Relaxed surfaces of Os4GeSi3 (R3)

Miller indices refer to the conventional cell with roughly a = 6.8 Å, c = 8.3 Å. A slab's termination, or an adsorbate's site, needn't be the most stable one. Unless it was free, the lattice is the bulk crystal's, which may come from another functional.

A (01-12) slab (3 Ge, 12 Os and 9 Si atoms), relaxed in RPBE with the first 8 atoms held:
24
Lattice="4.8504 0 0 0 6.8228 0 0 0 24.178" pbc="T T F"
Ge 4.096 3.411 10.638
Si 3.248 0.568 11.228
Os 1.85 2.519 11.25
Os 0.618 0 12.104
Os 3.01 5.127 12.083
Os 4.264 2.587 12.984
Si 0.817 4.534 12.966
Si 1.616 1.72 13.54
Ge 4.295 6.791 7.074
Si 3.232 4.048 7.904
Os 1.923 6.071 7.964
Os 0.758 3.558 8.707
Os 3.182 1.764 8.764
Si 0.837 1.194 9.21
Os 4.305 6.041 9.569
Si 1.669 5.241 10.151
Ge 4.074 6.74 14.075
Os 1.807 5.906 14.609
Si 3.169 3.927 15.021
Os 2.975 1.607 15.505
Os 0.658 3.36 15.454
Si 0.66 1.088 16.347
Os 4.233 5.833 16.339
Si 1.743 5.252 16.948

A (01-12) slab with C added as an adsorbate (1 C, 6 Ge, 24 Os and 18 Si atoms), relaxed in RPBE with the first 32 atoms held:
49
Lattice="4.8504 6.8228 0 -4.8504 6.8228 0 0 0 24.178" pbc="T T F"
Ge -0.556 6.791 5.824
Ge 4.295 6.791 5.824
Si -1.618 4.048 6.654
Os -2.927 6.071 6.714
Os 1.923 6.071 6.714
Si -1.618 10.871 6.654
Os 0.758 3.558 7.457
Os -1.669 8.587 7.514
Os 3.182 8.587 7.514
Os 0.758 10.381 7.457
Si 0.837 1.194 7.96
Si 0.837 8.017 7.96
Os -0.545 6.041 8.319
Os -0.545 12.864 8.319
Si -3.181 5.241 8.901
Si 1.669 5.241 8.901
Ge -0.754 3.411 9.388
Ge -0.754 10.234 9.388
Si -1.603 7.391 9.978
Si 3.248 7.391 9.978
Os -3 9.342 10
Os 1.85 9.342 10
Os -1.841 5.127 10.833
Os 3.01 5.127 10.833
Os -4.233 6.823 10.854
Os 0.618 6.823 10.854
Os -0.586 2.587 11.734
Si 0.817 4.534 11.716
Os -0.586 9.41 11.734
Si 0.817 11.357 11.716
Si -3.234 8.543 12.29
Si 1.616 8.543 12.29
Ge -0.766 6.823 12.809
Ge 4.053 6.752 12.814
Os -2.997 5.939 13.343
Os 1.782 5.839 13.453
Si -1.703 3.897 13.621
Si -1.585 10.775 13.659
Os 0.586 3.339 14.244
Os 0.701 10.236 14.246
Os 2.945 8.392 14.265
Os -1.866 8.492 14.267
Os -0.697 5.906 15.075
Os -0.449 12.78 15.094
Si 0.768 1.136 15.181
C 1.031 4.926 15.296
Si 0.546 8.075 15.255
Si -3.056 5.176 15.69
Si 2.179 6.324 15.961

A (01-12) slab with C added as an adsorbate (1 C, 6 Ge, 24 Os and 18 Si atoms), relaxed in RPBE with the first 32 atoms held:
49
Lattice="4.8504 6.8228 0 -4.8504 6.8228 0 0 0 24.178" pbc="T T F"
Si -3.107 5.252 5.979
Si 1.743 5.252 5.979
Si 0.66 1.088 6.58
Os -0.617 5.833 6.589
Si 0.66 7.911 6.58
Os -0.617 12.655 6.589
Os -1.876 8.43 7.423
Os 2.975 8.43 7.423
Os 0.658 3.36 7.474
Os 0.658 10.182 7.474
Si -1.682 3.927 7.907
Si -1.682 10.749 7.907
Os -3.044 5.906 8.319
Os 1.807 5.906 8.319
Ge -0.776 6.74 8.852
Ge 4.074 6.74 8.852
Si -3.234 8.543 9.388
Si 1.616 8.543 9.388
Os -0.586 2.587 9.944
Os -0.586 9.41 9.944
Si 0.817 4.534 9.962
Si 0.817 11.357 9.962
Os -1.841 5.127 10.845
Os 3.01 5.127 10.845
Os -4.233 6.823 10.824
Os 0.618 6.823 10.824
Si -1.603 7.391 11.7
Si 3.248 7.391 11.7
Os -3 9.342 11.678
Os 1.85 9.342 11.678
Ge -0.754 3.411 12.29
Ge -0.754 10.234 12.29
Si -3.182 5.167 12.762
Si 1.646 5.229 12.761
Os -0.557 6.117 13.446
Os -0.487 12.851 13.351
Si 0.819 1.234 13.598
Si 0.916 8.016 13.632
Os 0.717 3.598 14.221
Os 3.207 8.539 14.201
Os -1.736 8.621 14.22
Os 0.747 10.338 14.247
Os 2.046 6.013 14.944
Os -2.966 6.029 14.962
Si -1.707 3.895 15.148
Si -1.551 10.855 15.098
C -1.268 7.032 15.232
Ge 4.335 6.855 15.836
Ge -0.122 5.581 16.26

A (01-12) slab (6 Ge, 24 Os and 18 Si atoms), relaxed in RPBE with the first 32 atoms held:
48
Lattice="4.8504 6.8228 0 -4.8504 6.8228 0 0 0 24.178" pbc="T T F"
Ge -0.556 6.791 5.824
Ge 4.295 6.791 5.824
Si -1.618 4.048 6.654
Os -2.927 6.071 6.714
Os 1.923 6.071 6.714
Si -1.618 10.871 6.654
Os 0.758 3.558 7.457
Os -1.669 8.587 7.514
Os 3.182 8.587 7.514
Os 0.758 10.381 7.457
Si 0.837 1.194 7.96
Si 0.837 8.017 7.96
Os -0.545 6.041 8.319
Os -0.545 12.864 8.319
Si -3.181 5.241 8.901
Si 1.669 5.241 8.901
Ge -0.754 3.411 9.388
Ge -0.754 10.234 9.388
Si -1.603 7.391 9.978
Si 3.248 7.391 9.978
Os -3 9.342 10
Os 1.85 9.342 10
Os -1.841 5.127 10.833
Os 3.01 5.127 10.833
Os -4.233 6.823 10.854
Os 0.618 6.823 10.854
Os -0.586 2.587 11.734
Si 0.817 4.534 11.716
Os -0.586 9.41 11.734
Si 0.817 11.357 11.716
Si -3.234 8.543 12.29
Si 1.616 8.543 12.29
Ge -0.773 6.801 12.831
Ge 4.059 6.774 12.822
Os -3.024 5.952 13.35
Os 1.813 5.884 13.365
Si -1.742 3.932 13.799
Si -1.682 10.795 13.76
Os 0.596 3.402 14.116
Os 0.627 10.274 14.227
Os 2.901 8.429 14.285
Os -1.921 8.498 14.266
Si 0.67 1.183 15.127
Os -0.566 5.836 15.059
Si 0.543 8.056 15.146
Os -0.553 12.774 15.109
Si -3.068 5.315 15.703
Si 1.882 5.966 15.783

A (01-12) slab (3 Ge, 12 Os and 9 Si atoms), relaxed in r2SCAN with the first 8 atoms held:
24
Lattice="4.7967 0 0 0 6.7505 0 0 0 24.0653" pbc="T T F"
Ge 4.048 3.375 10.598
Si 3.209 0.562 11.181
Os 1.826 2.498 11.202
Os 0.612 0 12.044
Os 2.979 5.072 12.029
Os 4.214 2.556 12.915
Si 0.808 4.486 12.9
Si 1.599 1.703 13.467
Ge 4.238 6.724 7.1
Si 3.186 4.02 7.899
Os 1.884 6.025 7.941
Os 3.145 1.759 8.746
Os 0.745 3.531 8.69
Si 0.821 1.192 9.174
Os 4.251 5.977 9.543
Si 1.656 5.2 10.108
Ge 4.034 6.651 13.996
Os 1.787 5.84 14.525
Si 3.132 3.873 14.955
Os 2.956 1.573 15.405
Os 0.657 3.309 15.36
Si 0.66 1.06 16.236
Os 4.179 5.759 16.235
Si 1.722 5.181 16.832

A (01-12) slab (6 Ge, 24 Os and 18 Si atoms), relaxed in r2SCAN with the first 18 atoms held:
48
Lattice="4.7967 0 0 0 13.501 0 0 0 24.6036" pbc="T T F"
Ge 4.048 3.375 10.598
Ge 4.048 10.126 10.598
Si 3.209 0.562 11.181
Os 1.826 2.498 11.202
Si 3.209 7.312 11.181
Os 1.826 9.248 11.202
Os 0.612 0 12.044
Os 2.979 5.072 12.029
Os 0.612 6.75 12.044
Os 2.979 11.822 12.029
Os 4.214 2.556 12.915
Si 0.808 4.486 12.9
Os 4.214 9.306 12.915
Si 0.808 11.237 12.9
Si 1.599 1.703 13.467
Si 1.599 8.453 13.467
Ge 4.001 0 14.006
Ge 4.001 6.75 14.006
Ge 4.248 13.325 7.09
Si 3.106 10.773 7.943
Os 1.859 12.82 7.937
Si 3.188 3.973 7.979
Os 1.917 6 8.19
Si 0.603 7.948 8.533
Os 0.743 3.538 8.728
Os 0.654 10.28 8.672
Os 3.113 1.717 8.765
Os 2.98 8.475 8.845
Si 0.781 1.195 9.205
Os 4.188 6.048 9.36
Os 4.232 12.716 9.546
Si 1.645 11.955 10.107
Si 1.482 5.158 10.273
Os 1.761 5.838 14.533
Os 1.784 12.641 14.521
Si 3.19 3.926 14.702
Si 3.13 10.658 14.905
Os 2.908 8.371 15.429
Os 0.642 10.096 15.363
Os 2.984 1.667 15.472
Os 0.656 3.343 15.458
Si 0.713 1.018 16.228
Os 4.182 12.53 16.228
Os 4.141 5.793 16.257
Si 0.623 7.855 16.273
Si 1.654 5.193 16.818
Si 1.735 11.936 16.818
Ge 3.727 3.373 17.361

A (01-12) slab (6 Ge, 24 Os and 18 Si atoms), relaxed in r2SCAN with the first 18 atoms held:
48
Lattice="4.7967 0 0 0 13.501 0 0 0 24.6036" pbc="T T F"
Ge 4.048 3.375 10.598
Ge 4.048 10.126 10.598
Si 3.209 0.562 11.181
Os 1.826 2.498 11.202
Si 3.209 7.312 11.181
Os 1.826 9.248 11.202
Os 0.612 0 12.044
Os 2.979 5.072 12.029
Os 0.612 6.75 12.044
Os 2.979 11.822 12.029
Os 4.214 2.556 12.915
Si 0.808 4.486 12.9
Os 4.214 9.306 12.915
Si 0.808 11.237 12.9
Si 1.599 1.703 13.467
Si 1.599 8.453 13.467
Ge 4.001 0 14.006
Ge 4.001 6.75 14.006
Ge 4.221 13.429 7.103
Si 3.126 10.778 7.929
Os 1.851 12.785 7.947
Si 3.2 3.983 7.97
Os 1.92 6.005 8.193
Si 0.604 7.948 8.533
Os 3.128 1.735 8.745
Os 0.755 3.544 8.726
Os 0.662 10.278 8.681
Os 2.985 8.481 8.839
Si 0.803 1.192 9.198
Os 4.193 6.047 9.362
Os 4.228 12.72 9.542
Si 1.639 11.961 10.12
Si 1.486 5.156 10.274
Os 1.761 5.842 14.533
Os 1.784 12.643 14.523
Si 3.187 3.926 14.699
Si 3.133 10.661 14.905
Os 2.91 8.371 15.43
Os 0.643 10.097 15.366
Os 2.981 1.669 15.472
Os 0.651 3.346 15.456
Si 0.713 1.021 16.229
Os 4.181 12.534 16.227
Os 4.142 5.791 16.256
Si 0.624 7.856 16.273
Si 1.655 5.196 16.818
Si 1.734 11.934 16.821
Ge 3.716 3.374 17.359

A (10-11) slab (3 Ge, 12 Os and 9 Si atoms), relaxed in r2SCAN with the first 8 atoms held:
24
Lattice="4.7967 0 0 0.0466 4.7965 0 0 0 27.5864" pbc="T T F"
Os 1.826 2.962 11.986
Ge 4.048 4.008 12.185
Si 1.599 0.792 13.015
Os 4.214 1.786 13.233
Os 2.979 4.185 14.397
Si 0.808 3.154 14.594
Si 3.162 1.568 15.392
Os 0.565 0.56 15.6
Ge 4.078 4.018 7.279
Os 1.672 3.165 7.584
Si 1.664 0.786 8.168
Os 4.172 1.733 8.461
Os 3.104 4.206 9.686
Si 0.789 3.21 9.777
Si 3.225 1.613 10.629
Os 0.642 0.603 10.817
Os 1.761 2.911 16.768
Ge 3.981 3.994 16.999
Si 1.592 0.746 17.852
Os 4.094 1.724 17.895
Os 2.932 3.967 19.236
Si 0.637 3.058 19.627
Os 0.652 0.683 20.05
Si 3.013 1.517 20.109

A (11-20) slab (4 Ge, 16 Os and 12 Si atoms), relaxed in r2SCAN with the first 12 atoms held:
32
Lattice="4.7967 0 0 -0.0932 6.8158 0 0 0 27.3321" pbc="T T F"
Os 4.168 3.426 11.947
Os 1.78 1.713 12.004
Si 1.552 3.979 12.8
Os 2.886 5.948 12.806
Si 0.808 0.004 13.392
Si 3.162 1.692 13.94
Os 0.565 2.555 14.502
Ge 3.954 4.517 14.502
Os 4.214 0.018 15.322
Os 1.733 5.121 15.38
Si 1.599 0.571 16.175
Os 2.933 2.54 16.181
Si 3.024 1.68 7.265
Ge 4.063 4.458 7.602
Os 0.575 2.385 7.874
Os 1.697 4.917 8.639
Os 3.96 6.703 8.663
Si 1.59 0.462 9.124
Os 2.915 2.499 9.518
Si 0.696 3.294 10.022
Si 3.124 5.101 10.51
Ge 4 1.037 11.126
Os 0.566 5.947 11.101
Si 0.73 3.394 16.819
Si 3.084 5.247 17.28
Os 0.502 6.001 17.801
Ge 3.948 1.191 18.21
Os 1.603 1.818 18.661
Os 4.035 3.596 18.673
Si 1.553 4.046 19.503
Os 2.901 5.986 19.487
Si 0.637 6.784 20.079

A (11-23) slab (5 Ge, 20 Os and 15 Si atoms), relaxed in r2SCAN with the first 10 atoms held:
40
Lattice="4.7967 0 0 0.0466 10.6838 0 0 0 23.7207" pbc="T T F"
Si 0.808 4.251 10.071
Si 3.162 3.192 11.496
Os 2.933 0.798 11.586
Os 4.214 8.814 11.623
Ge 4.001 6.044 11.841
Si 1.599 7.829 11.874
Os 0.565 2.384 12.135
Os 1.78 5.02 12.134
Si 0.808 10.648 12.224
Si 3.162 9.59 13.65
Si 3.098 1.033 7.317
Ge 4.13 3.956 7.33
Os 4.194 6.542 7.464
Si 1.694 5.629 7.56
Os 3.106 9.281 7.61
Si 0.773 8.56 7.725
Os 0.713 0.365 7.904
Os 1.836 2.999 7.925
Si 3.221 7.507 9.402
Os 4.187 2.475 9.453
Os 3.049 5.063 9.495
Ge 4.071 10.319 9.673
Si 1.595 1.502 9.767
Os 0.644 6.666 10.017
Os 1.773 9.322 10.004
Os 2.935 7.205 13.703
Os 4.115 4.514 13.752
Ge 3.968 1.712 13.972
Si 1.585 3.594 14.066
Os 0.575 8.776 14.242
Os 1.735 0.696 14.288
Si 0.755 6.354 14.353
Os 4.189 0.212 15.883
Os 2.993 2.87 15.853
Si 3.086 5.327 15.952
Os 0.653 4.58 16.107
Si 1.633 9.876 16.222
Os 1.77 7.365 16.275
Si 0.651 2.151 16.469
Ge 4.118 8.312 16.463

A (0001) slab (8 Ge, 32 Os and 24 Si atoms), relaxed in r2SCAN with the first 22 atoms held:
64
Lattice="6.7505 0 0 0 11.6922 0 0 0 25.5646" pbc="T T F"
Os 1.697 0.033 11.39
Os 5.873 1.453 11.39
Os 2.556 4.36 11.39
Os 5.072 5.88 11.39
Os 2.498 7.299 11.39
Os 5.931 10.206 11.39
Ge 0 3.897 12.401
Ge 3.375 9.744 12.401
Os 3.375 1.949 12.782
Os 0 7.795 12.782
Si 5.078 0.317 13.364
Si 1.111 1.29 13.364
Si 3.937 4.239 13.364
Si 1.703 6.163 13.364
Si 4.486 7.136 13.364
Si 0.562 10.085 13.364
Os 5.931 2.411 14.186
Os 1.697 3.931 14.186
Os 5.873 5.35 14.186
Os 2.556 8.257 14.186
Os 5.072 9.777 14.186
Os 2.498 11.196 14.186
Os 0.026 11.656 7.377
Si 0.647 2.144 7.831
Si 4.587 11.106 7.839
Si 1.552 10.01 7.872
Si 4.868 4.264 7.99
Si 3.96 7.926 8.009
Si 1.192 5.311 8.07
Os 2.674 0.568 8.611
Os 4.965 2.034 8.615
Os 2.559 3.418 8.607
Os 5.837 6.354 8.636
Os 1.653 7.684 8.649
Os 5.911 9.076 8.641
Ge 3.365 5.826 9.431
Ge 0.002 0.011 9.651
Os 0.015 3.916 9.977
Os 3.347 9.722 9.967
Si 3.945 0.322 10.581
Si 1.707 2.264 10.563
Si 4.507 3.258 10.615
Si 0.563 6.179 10.61
Si 5.038 8.117 10.634
Si 1.096 9.075 10.566
Ge 3.349 1.92 15.148
Ge 0.009 7.814 15.154
Os 0.002 0.013 15.458
Os 3.371 5.83 15.464
Si 4.004 8.058 16.183
Si 1.597 10.022 16.173
Si 4.49 11.14 16.17
Si 5.061 4.203 16.342
Si 0.577 2.272 16.393
Si 1.133 5.201 16.377
Os 2.611 3.407 16.846
Os 5.874 6.386 16.835
Os 2.441 0.469 16.94
Os 5.05 1.85 16.851
Os 1.697 7.749 16.91
Os 5.911 9.321 16.92
Os 3.36 9.745 17.755
Ge 6.65 0.029 17.995
Ge 3.449 5.795 17.987

A (3-1-21) slab (5 Ge, 20 Os and 15 Si atoms), relaxed in r2SCAN with the first 8 atoms held:
40
Lattice="4.7967 0 0 0.1398 10.7664 0 0 0 23.6157" pbc="T T F"
Os 1.78 0.214 11.509
Os 0.612 2.926 11.537
Si 1.692 8.58 11.463
Si 3.209 3.921 11.8
Si 0.855 5.697 11.792
Os 3.026 6.708 12.075
Os 4.307 9.372 12.101
Ge 4.001 1.063 12.152
Si 1.782 10.745 7.317
Os 0.612 5.318 7.396
Si 3.116 6.239 7.43
Ge 4.037 3.206 7.45
Si 0.841 7.787 7.464
Os 1.683 2.393 7.586
Os 3.052 8.789 7.843
Os 4.087 0.678 7.902
Si 1.594 4.215 9.309
Os 0.714 9.334 9.405
Os 1.821 6.645 9.455
Si 0.754 1.44 9.634
Si 3.276 10.288 9.705
Os 3.04 2.408 9.934
Os 4.24 5.062 10
Ge 4.076 7.496 9.985
Si 1.576 2.138 13.629
Os 1.82 4.52 13.611
Os 0.713 7.251 13.649
Si 0.852 10.037 13.921
Si 3.23 8.183 13.987
Os 2.894 0.284 14.225
Os 4.156 2.907 14.15
Ge 4.057 5.372 14.292
Os 1.793 8.91 15.743
Os 0.497 0.809 15.751
Si 1.693 6.423 15.896
Os 4.123 7.179 16.03
Si 3.077 1.829 16.126
Si 0.655 3.322 16.194
Os 2.911 4.273 16.222
Ge 4.169 9.63 16.57

A (02-21) slab (4 Ge, 16 Os and 12 Si atoms), relaxed in r2SCAN with the first 14 atoms held:
32
Lattice="6.7505 0 0 3.3752 5.9221 0 0 0 25.0394" pbc="T T F"
Si 6.189 0.312 10.512
Si 2.264 3.264 10.488
Ge 6.75 5.212 10.506
Os 4.253 1.454 11.29
Os 6.75 2.932 11.301
Os 4.195 4.41 11.276
Si 1.673 0.945 12.329
Os 8.429 4.91 12.711
Si 5.64 1.265 13.248
Ge 3.375 3.213 13.266
Si 6.189 4.234 13.272
Os 7.57 2.411 14.036
Os 3.375 0.933 14.061
Os 4.253 5.377 14.051
Os 5.004 2.992 7.396
Ge 6.644 1.294 7.593
Si 5.62 5.162 7.808
Si 2.855 2.339 7.863
Os 4.176 0.354 8.493
Os 7.699 3.502 8.544
Os 3.241 5 8.552
Si 5.069 2.928 9.614
Os 1.674 0.984 9.951
Si 8.496 4.987 15.021
Os 5.141 2.888 15.2
Si 2.83 2.279 16.19
Si 5.677 5.21 16.154
Os 4.342 0.484 16.684
Os 7.524 3.51 16.661
Os 3.391 4.704 16.699
Ge 6.803 1.193 16.872
Si 5.032 3.034 17.585

A (12-32) slab (6 Ge, 24 Os and 18 Si atoms), relaxed in r2SCAN with the first 16 atoms held:
48
Lattice="6.8164 0 0 -0.0656 8.2809 0 0 0 25.28" pbc="T T F"
Os 0.795 2.43 11.1
Si 6.202 0.46 11.266
Si 5.036 6.005 11.273
Si 3.35 1.404 11.574
Os 3.316 3.783 11.589
Os 1.588 7.978 11.566
Os 0.777 5.206 12.108
Ge 5.631 3.23 12.225
Os 4.138 7.96 13.055
Si 1.628 3.253 13.228
Si 2.728 5.989 13.22
Os 6.724 1.032 13.544
Os 4.997 5.227 13.521
Si 6.693 6.934 13.529
Os 4.185 2.454 14.063
Ge 2.223 0.479 14.18
Si 4.965 3.125 7.463
Si 6.204 5.967 7.507
Os 0.85 7.911 7.468
Si 3.108 6.985 7.707
Ge 5.595 0.55 7.928
Os 3.253 1.13 7.869
Os 1.534 5.102 8.036
Os 0.685 2.422 8.194
Os 4.361 5.212 8.991
Si 2.783 3.277 9.135
Si 1.569 0.584 9.438
Os 5.046 2.41 9.734
Si 6.726 4.201 9.654
Os 6.718 6.601 9.772
Os 4.211 7.981 10.106
Ge 2.296 5.921 10.266
Os 0.855 5.252 14.949
Si 6.146 3.412 15.096
Si 5.092 0.415 15.159
Si 3.232 4.264 15.351
Os 1.593 2.475 15.473
Os 3.397 6.642 15.481
Os 0.835 7.947 16.131
Os 4.239 2.492 16.828
Si 2.758 0.589 17.144
Si 1.708 5.898 17.114
Si 6.514 1.501 17.226
Os 6.649 3.886 17.339
Os 4.846 8.026 17.339
Os 4.032 5.096 17.46
Ge 2.211 3.488 18.011
Ge 6.178 6.181 18.044

A (3-2-12) slab (6 Ge, 24 Os and 18 Si atoms), relaxed in r2SCAN with the first 19 atoms held:
48
Lattice="6.8164 0 0 0.0656 8.2809 0 0 0 26.2542" pbc="T T F"
Os 0.908 3.087 11.1
Ge 2.354 5.077 11.228
Si 3.481 7.843 11.245
Os 6.856 5.86 11.541
Os 5.128 1.759 11.585
Si 5.167 4.138 11.58
Os 0.861 0.348 12.057
Si 2.859 2.294 12.206
Os 4.316 5.839 13.055
Si 6.824 2.314 13.199
Ge 5.762 7.829 13.183
Os 3.382 0.331 13.496
Os 1.72 4.511 13.54
Si 1.759 6.89 13.535
Os 4.269 3.099 14.012
Si 6.267 5.045 14.161
Os 0.842 0.309 15.01
Ge 2.288 2.299 15.138
Si 3.416 5.065 15.154
Ge 2.456 7.865 7.347
Os 0.886 5.901 7.507
Si 5.372 6.958 7.669
Os 5.229 4.649 7.811
Os 0.116 0.405 8.014
Si 2.852 4.777 7.992
Ge 5.357 2.269 8.286
Os 0.887 3.162 8.256
Os 4.147 0.297 9.115
Si 6.846 4.975 9.436
Si 1.79 1.371 9.569
Os 3.47 3.133 9.723
Os 1.796 7.243 9.709
Os 4.292 5.848 10.07
Si 6.291 7.985 10.225
Os 6.777 3.086 15.441
Os 5.188 7.246 15.424
Si 5.092 1.352 15.505
Os 0.808 5.836 16.079
Si 2.782 7.839 16.191
Os 4.263 3.164 16.991
Si 6.876 7.907 17.214
Si 1.894 4.103 17.335
Os 3.475 5.945 17.288
Os 1.645 1.72 17.446
Ge 5.707 5.166 17.379
Os 4.436 0.341 17.648
Si 6.181 2.025 17.823
Si 3.461 2.042 18.936

A (10-14) slab (6 Ge, 24 Os and 18 Si atoms), relaxed in r2SCAN with the first 16 atoms held:
48
Lattice="6.7505 0 0 0 8.2811 0 0 0 25.3992" pbc="T T F"
Si 2.813 0.464 11.138
Os 0.819 2.463 11.295
Os 5.054 1.032 11.808
Os 0 5.202 11.791
Si 5.048 6.935 11.788
Ge 3.375 3.239 12.09
Si 2.264 6.019 12.116
Os 0.877 7.978 12.287
Si 6.189 3.243 13.112
Os 4.195 5.241 13.269
Si 1.673 1.432 13.761
Os 1.679 3.811 13.782
Os 3.375 7.981 13.765
Si 5.64 0.516 14.09
Ge 0 6.018 14.064
Os 4.253 2.475 14.261
Ge 2.528 6.808 7.34
Si 2.809 3.759 7.675
Si 5.315 1.466 7.918
Os 0.843 5.104 7.853
Os 0.122 7.921 7.911
Os 5.165 3.811 8.04
Si 5.339 6.131 8.165
Si 2.223 0.759 8.258
Os 0.781 2.533 8.414
Os 4.103 7.994 9.153
Os 3.359 2.463 9.844
Os 1.704 6.686 9.845
Si 1.692 4.312 9.954
Ge 6.7 0.433 10.113
Si 5.611 3.394 10.277
Os 4.131 5.321 10.313
Si 2.768 5.917 15.117
Os 0.788 8.059 15.264
Os 5.046 6.644 15.628
Os 6.735 2.492 15.7
Si 5.086 4.256 15.706
Ge 3.399 0.606 15.931
Si 2.204 3.342 16.249
Os 0.732 5.309 16.371
Os 4.293 2.513 17.184
Si 6.208 0.598 17.258
Os 3.482 5.158 17.336
Os 1.731 1.126 17.573
Si 1.879 7.027 17.741
Si 5.645 6.078 17.891
Os 4.185 7.982 17.954
Ge 0.011 3.099 18.163
